Relaxed structures: P-6m2 MoP(10-11) on Fm-3m Cu(110)

4 cells of MoP(10-11) on 6 of Cu(110), with [11-2-3] along [1-1-2]; the film is strained by +2.5% and −3.5% in the plane and +0.5% along its normal. The learned potential PET-MAD placed the film on the substrate, for up to three pairs of terminations. DFT then relaxed up to 6 Å on each side of the interface, with the rest of the substrate held and the rest of the film rigid, and the same atoms of each slab alone.

The interface (60 Cu, 24 Mo and 24 P atoms), relaxed in r2SCAN+rVV10:
108
Lattice="2.5239 3.5694 0 -10.0957 7.1388 0 0 0 38.4" pbc="T T F"
Cu -1.258 1.783 7.295
Cu -6.306 5.352 7.295
Cu -3.782 5.352 7.295
Cu -1.258 5.352 7.295
Cu -8.83 8.921 7.295
Cu -6.306 8.921 7.295
Cu -5.044 3.568 8.43
Cu -2.52 3.568 8.43
Cu 0.004 3.568 8.43
Cu -10.092 7.137 8.43
Cu -7.568 7.137 8.43
Cu -5.044 7.137 8.43
Cu -1.257 1.785 9.728
Cu -6.305 5.354 9.728
Cu -3.781 5.354 9.728
Cu -1.257 5.354 9.728
Cu -8.829 8.924 9.728
Cu -6.305 8.924 9.728
Cu 0.001 0 10.963
Cu -5.046 3.569 10.963
Cu -2.523 3.569 10.963
Cu 0.001 3.569 10.963
Cu -7.57 7.139 10.963
Cu -5.046 7.139 10.963
Cu -1.262 1.785 12.201
Cu 1.262 1.785 12.201
Cu -6.31 5.354 12.201
Cu -3.786 5.354 12.201
Cu -1.262 5.354 12.201
Cu -6.31 8.924 12.201
Cu -2.566 3.553 13.432
Cu -0.015 3.554 13.415
Cu -10.073 7.138 13.431
Cu -5.037 7.141 13.511
Cu -7.542 7.151 13.462
Cu -2.549 7.151 13.488
Cu -1.292 1.743 14.64
Cu -1.337 5.289 14.651
Cu -8.806 8.951 14.676
Cu -6.252 8.966 14.724
Cu -3.823 5.337 14.786
Cu -6.308 5.39 14.81
Cu -2.647 3.415 15.896
Cu -0.075 3.515 15.869
Cu -10.037 7.179 15.897
Cu -2.597 7.108 16.009
Cu -7.5 7.271 15.981
Cu -5.024 7.184 16.114
Cu -1.313 1.646 17.105
Cu -1.51 5.154 17.094
Cu 1.265 1.93 17.191
Cu -6.165 9.125 17.254
Cu -3.9 5.229 17.415
Cu -6.259 5.483 17.449
Cu -2.728 3.139 18.315
Cu -0.252 3.552 18.328
Cu -10.028 7.218 18.374
Cu -7.456 7.494 18.431
Cu -2.576 6.931 18.457
Cu -4.98 7.4 18.687
Mo -2.048 4.424 20.309
Mo -5.352 5.212 20.299
Mo -8.548 6.045 20.318
P 0.506 1.127 20.428
P -2.561 2.08 20.455
Mo 1.023 3.444 20.451
P -3.328 6.447 20.539
P -6.531 7.286 20.533
Mo -4.087 3.138 22.334
Mo -4.765 7.548 22.342
Mo -0.95 2.235 22.367
Mo -7.94 8.425 22.362
P -2.08 4.389 22.706
P -5.278 5.239 22.707
P -8.455 6.11 22.716
P 1.048 3.476 22.784
Mo -3.558 5.394 24.45
Mo -0.415 4.502 24.477
Mo -6.729 6.271 24.452
Mo -9.871 7.161 24.475
P -0.927 2.184 24.813
P -4.076 3.085 24.791
P -4.716 7.53 24.8
P -7.867 8.42 24.813
Mo 0.777 2.302 26.555
Mo -2.378 3.195 26.555
Mo -5.533 4.087 26.555
Mo -6.164 8.549 26.555
P -0.381 4.456 26.921
P -3.536 5.348 26.921
P -6.69 6.24 26.921
P -9.845 7.133 26.921
Mo -1.194 1.017 28.65
Mo -1.825 5.479 28.65
Mo -4.98 6.371 28.65
Mo -8.135 7.263 28.65
P 0.806 2.291 29.025
P -2.349 3.183 29.025
P -5.503 4.076 29.025
P -6.134 8.537 29.025
Mo -0.629 3.35 30.651
Mo -3.784 4.243 30.651
Mo -6.939 5.135 30.651
Mo -7.57 9.597 30.651
P -1.125 1.017 31.172
P -1.756 5.479 31.172
P -4.911 6.372 31.172
P -8.066 7.264 31.172

The strained slab of P-6m2 MoP(10-11) alone (24 Mo and 24 P atoms), relaxed in r2SCAN+rVV10:
48
Lattice="2.5239 3.5694 0 -10.0957 7.1388 0 0 0 24" pbc="T T F"
Mo 0.982 3.449 6.613
Mo -2.173 4.341 6.613
Mo -5.328 5.234 6.613
Mo -8.483 6.126 6.613
P 0.472 1.093 6.669
P -2.683 1.986 6.669
P -3.314 6.447 6.669
P -6.469 7.339 6.669
Mo -0.98 2.218 8.591
Mo -4.135 3.11 8.591
Mo -4.766 7.572 8.591
Mo -7.921 8.464 8.591
P 1.031 3.463 8.939
P -2.124 4.355 8.939
P -5.279 5.247 8.939
P -8.434 6.14 8.939
Mo -0.425 4.509 10.684
Mo -3.579 5.401 10.684
Mo -6.734 6.293 10.684
Mo -9.889 7.186 10.684
P -0.937 2.195 11.026
P -4.091 3.088 11.026
P -4.722 7.549 11.026
P -7.877 8.442 11.026
Mo 0.766 2.324 12.777
Mo -2.389 3.216 12.777
Mo -5.544 4.109 12.777
Mo -6.175 8.57 12.777
P -0.392 4.478 13.142
P -3.547 5.37 13.142
P -6.702 6.262 13.142
P -9.857 7.154 13.142
Mo -1.206 1.039 14.872
Mo -1.837 5.5 14.872
Mo -4.992 6.393 14.872
Mo -8.146 7.285 14.872
P 0.795 2.313 15.247
P -2.36 3.205 15.247
P -5.515 4.097 15.247
P -6.146 8.559 15.247
Mo -0.641 3.372 16.872
Mo -3.796 4.265 16.872
Mo -6.951 5.157 16.872
Mo -7.582 9.619 16.872
P -1.137 1.039 17.394
P -1.768 5.501 17.394
P -4.923 6.393 17.394
P -8.078 7.285 17.394
